Relaxed point defects in Fe9Co7 (Pm-3m)

Each is one defect in a periodic cell, named by the atoms that it adds and removes. Nearby atoms may have rearranged, and its site needn't be the most stable one. Unless it was free, the lattice is the bulk crystal's, which may come from another functional.

One interstitial N atom (Co28Fe36N, net moment 153.3 μB), relaxed in r2SCAN with the lattice free:
65
Lattice="-5.6718 -5.7435 -5.6709 -5.6718 -5.7434 5.6709 -5.6718 5.7435 5.6709" pbc="T T T"
Co -5.669 -3.22 -2.85
Fe -7.1 -7.182 -1.424
Fe -7.114 -4.365 -1.41
Co -8.524 -8.604 0.004
Co -8.523 -5.756 0.004
Co -8.487 -2.86 -0.033
Co -5.669 -2.901 -0.01
Co -2.852 -2.86 -0.033
Fe -12.732 -7.183 1.433
Fe -9.95 -7.183 1.433
Fe -7.103 -7.182 1.419
Fe -7.088 -4.307 1.407
Fe -9.895 -4.246 1.382
Fe -9.911 -1.439 1.395
Fe -7.077 -1.44 1.394
Fe -4.261 -1.44 1.394
Fe -1.428 -1.439 1.395
Fe -9.897 1.378 1.381
Fe -1.442 1.378 1.381
N -11.341 -7.176 2.821
Co -8.502 -5.716 2.821
Co -11.341 -5.389 2.821
Co -8.488 -2.854 2.821
Co -5.669 -2.872 2.821
Co -2.851 -2.854 2.821
Co -11.341 -2.809 2.821
Co -11.341 -0.063 2.821
Co -8.487 -0.02 2.821
Co -5.669 -0.002 2.821
Co -2.851 -0.02 2.821
Co -8.502 2.84 2.821
Co -2.836 2.84 2.821
Fe -12.732 -7.183 4.209
Fe -9.95 -7.183 4.209
Fe -7.103 -7.182 4.224
Fe -7.088 -4.307 4.236
Fe -9.911 -1.439 4.247
Fe -7.077 -1.44 4.248
Fe -4.261 -1.44 4.248
Fe -7.089 1.437 4.236
Fe -4.25 1.437 4.236
Fe -12.787 -4.246 4.261
Fe -9.895 -4.246 4.261
Fe -9.897 1.378 4.261
Co -14.159 -5.756 5.638
Co -8.523 -5.756 5.638
Co -5.669 2.888 5.639
Fe -11.341 -5.723 5.655
Co -11.341 -2.856 5.675
Co -8.487 -2.86 5.675
Co -5.669 -2.901 5.652
Fe -11.341 -0.02 5.675
Co -8.487 -0.013 5.675
Fe -5.669 0.02 5.658
Fe -12.761 -4.306 7.078
Fe -9.922 -4.306 7.078
Fe -9.908 -1.439 7.089
Fe -9.922 1.437 7.078
Fe -7.115 1.497 7.053
Co -11.341 -2.872 8.492
Co -11.341 -0.002 8.492
Co -8.508 0.028 8.492
Fe -9.908 -1.439 9.895
Fe -9.922 1.437 9.906
Fe -11.341 -0.02 11.309
